Relaxed point defects in TiHfTc2 (Fm-3m)

Each is one defect in a periodic cell, named by the atoms that it adds and removes. Nearby atoms may have rearranged, and its site needn't be the most stable one. Unless it was free, the lattice is the bulk crystal's, which may come from another functional.

One Hf vacancy (Hf15Tc32Ti16), relaxed in r2SCAN:
63
Lattice="-6.345 6.345 -6.345 6.345 6.345 -6.345 6.345 -6.345 -6.345" pbc="T T T"
Ti 6.351 3.179 -15.845
Ti 3.18 6.351 -15.845
Tc 7.917 1.595 -14.262
Tc 4.77 4.77 -14.304
Tc 1.595 7.917 -14.262
Tc 4.761 1.617 -14.241
Tc 1.617 4.761 -14.241
Ti 6.346 0.039 -12.69
Hf 9.513 0.01 -12.691
Ti 3.149 3.149 -12.689
Ti 9.501 3.179 -12.696
Ti 0.039 6.346 -12.69
Hf 0.01 9.513 -12.691
Ti 3.18 9.501 -12.696
Hf 6.289 3.252 -12.634
Hf 3.252 6.289 -12.634
Tc 4.765 -1.562 -11.109
Tc 7.937 -1.574 -11.114
Tc 1.634 1.634 -11.08
Tc 7.897 1.617 -11.106
Tc -1.562 4.765 -11.109
Tc -1.574 7.937 -11.114
Tc 1.617 7.897 -11.106
Tc 4.69 1.66 -11.035
Tc 1.66 4.69 -11.035
Tc 3.206 3.206 -9.551
Hf 6.289 6.289 -9.597
Hf 3.169 -3.164 -9.514
Hf 0.021 0.021 -9.545
Ti 3.187 0.018 -9.532
Hf 6.355 0.001 -9.513
Ti 6.344 3.149 -9.493
Hf -3.164 3.169 -9.514
Ti 0.018 3.187 -9.532
Ti 3.149 6.344 -9.493
Hf 0.001 6.355 -9.513
Tc 4.735 1.634 -7.979
Tc 1.668 1.668 -8.012
Tc 1.634 4.735 -7.979
Tc 4.69 4.69 -8.005
Tc 7.897 4.761 -7.962
Tc 4.761 7.897 -7.962
Tc 1.578 -1.561 -7.923
Tc 4.771 -1.576 -7.937
Tc -1.561 1.578 -7.923
Tc -1.576 4.771 -7.937
Hf 6.346 -3.177 -6.354
Hf 3.2 0.021 -6.366
Ti 0.055 0.055 -6.4
Hf 0.021 3.2 -6.366
Ti 3.187 3.187 -6.362
Hf -3.177 6.346 -6.354
Tc 4.769 -4.753 -4.771
Tc 1.614 -1.575 -4.769
Tc -1.575 1.614 -4.769
Tc 1.578 1.578 -4.783
Tc -4.753 4.769 -4.771
Tc 4.765 4.765 -4.783
Ti 3.156 0.006 -3.179
Ti 0.006 3.156 -3.179
Hf 3.169 3.169 -3.18
Tc 1.572 1.572 -1.595
Ti 0.001 0.001 -0.039

One Ti vacancy (Hf16Tc32Ti15), relaxed in r2SCAN:
63
Lattice="-6.345 6.345 -6.345 6.345 6.345 -6.345 6.345 -6.345 -6.345" pbc="T T T"
Tc 4.792 4.792 -17.479
Ti 6.346 3.207 -15.874
Ti 3.207 6.346 -15.874
Tc 4.727 1.597 -14.255
Tc 1.597 4.726 -14.255
Tc 4.78 4.78 -14.309
Ti 3.237 3.237 -12.755
Ti 6.302 0.007 -12.683
Hf 6.368 3.187 -12.706
Ti 0.007 6.302 -12.683
Hf 3.187 6.368 -12.706
Hf 3.084 0.086 -12.604
Hf 0.086 3.084 -12.604
Tc 4.727 -1.565 -11.093
Tc 4.784 1.586 -11.104
Tc 7.937 1.584 -11.106
Tc 11.107 1.551 -11.139
Tc -1.565 4.726 -11.093
Tc 4.736 4.736 -11.105
Tc 1.586 4.784 -11.104
Tc 7.933 4.756 -11.1
Tc 1.584 7.937 -11.106
Tc 4.756 7.932 -11.1
Tc 1.551 11.107 -11.139
Hf 0.086 0.086 -9.606
Hf 3.086 3.085 -9.604
Hf 6.332 6.332 -9.563
Ti 6.346 -3.184 -9.483
Ti 3.237 -0.065 -9.453
Hf 6.368 -0.016 -9.503
Ti -0.065 3.237 -9.453
Ti 6.314 3.167 -9.523
Hf 9.498 3.179 -9.511
Ti -3.184 6.346 -9.483
Ti 3.167 6.314 -9.523
Hf -0.016 6.368 -9.503
Hf 3.179 9.498 -9.511
Tc 1.597 -1.565 -7.963
Tc -1.565 1.597 -7.963
Tc 4.736 1.584 -7.954
Tc 1.585 4.736 -7.954
Tc 4.792 -4.789 -7.898
Tc 4.78 -1.619 -7.91
Tc 1.586 1.586 -7.906
Tc 7.933 1.59 -7.934
Tc -4.789 4.792 -7.898
Tc -1.619 4.78 -7.91
Tc 4.77 4.769 -7.92
Tc 1.59 7.932 -7.934
Ti 0.007 0.007 -6.388
Hf 6.332 3.127 -6.358
Ti 3.167 3.167 -6.376
Hf 3.127 6.332 -6.358
Tc 6.285 6.285 -6.405
Ti 3.207 -3.184 -6.344
Hf 3.187 -0.016 -6.322
Ti -3.184 3.207 -6.344
Hf -0.016 3.187 -6.322
Tc 1.584 1.584 -4.753
Tc 4.756 1.59 -4.757
Tc 1.59 4.756 -4.757
Hf 3.179 3.179 -3.192
Tc 1.551 1.551 -1.583

One Tc vacancy (Hf16Tc31Ti16), relaxed in r2SCAN:
63
Lattice="-6.345 6.345 -6.345 6.345 6.345 -6.345 6.345 -6.345 -6.345" pbc="T T T"
Tc 4.781 4.781 -17.458
Ti 6.353 3.204 -15.87
Ti 3.204 6.353 -15.87
Tc 4.737 1.596 -14.254
Tc 1.596 4.737 -14.254
Tc 4.782 4.782 -14.3
Ti 3.24 3.24 -12.757
Ti 6.314 0.008 -12.682
Hf 6.367 3.186 -12.704
Ti 0.008 6.314 -12.682
Hf 3.186 6.367 -12.704
Hf 3.096 0.077 -12.613
Hf 0.077 3.096 -12.613
Tc 4.737 -1.564 -11.094
Tc 4.789 1.586 -11.104
Tc 7.931 1.586 -11.104
Tc 11.074 1.586 -11.104
Tc -1.564 4.737 -11.094
Tc 4.737 4.737 -11.113
Tc 1.586 4.789 -11.104
Tc 1.586 7.931 -11.104
Tc 1.586 11.074 -11.104
Hf 0.077 0.077 -9.594
Hf 3.096 3.096 -9.594
Ti 6.353 -3.18 -9.486
Ti 3.24 -0.067 -9.45
Hf 6.367 -0.014 -9.504
Ti -0.067 3.24 -9.45
Ti 6.314 3.165 -9.525
Hf 9.495 3.186 -9.504
Ti 3.165 6.314 -9.525
Hf 6.331 6.331 -9.54
Ti -3.18 6.353 -9.486
Hf -0.014 6.367 -9.504
Hf 3.186 9.495 -9.504
Tc 1.596 -1.564 -7.953
Tc -1.564 1.596 -7.953
Tc 4.737 1.577 -7.953
Tc 1.577 4.737 -7.953
Tc 4.735 4.735 -7.955
Tc 4.781 -4.768 -7.909
Tc 4.782 -1.61 -7.908
Tc 1.586 1.586 -7.901
Tc 7.931 1.586 -7.931
Tc -4.768 4.781 -7.909
Tc -1.61 4.782 -7.908
Tc 1.586 7.931 -7.931
Ti 0.008 0.008 -6.376
Ti 3.165 3.165 -6.376
Hf 6.331 3.15 -6.359
Hf 3.15 6.331 -6.359
Ti 6.278 6.278 -6.412
Ti 3.204 -3.18 -6.337
Hf 3.186 -0.014 -6.323
Ti -3.18 3.204 -6.337
Hf -0.014 3.186 -6.323
Tc 1.586 -1.586 -4.759
Tc -1.586 1.586 -4.759
Tc 1.586 1.586 -4.759
Tc 4.759 1.586 -4.759
Tc 1.586 4.759 -4.759
Hf 3.186 3.186 -3.195
Tc 1.586 1.586 -1.616
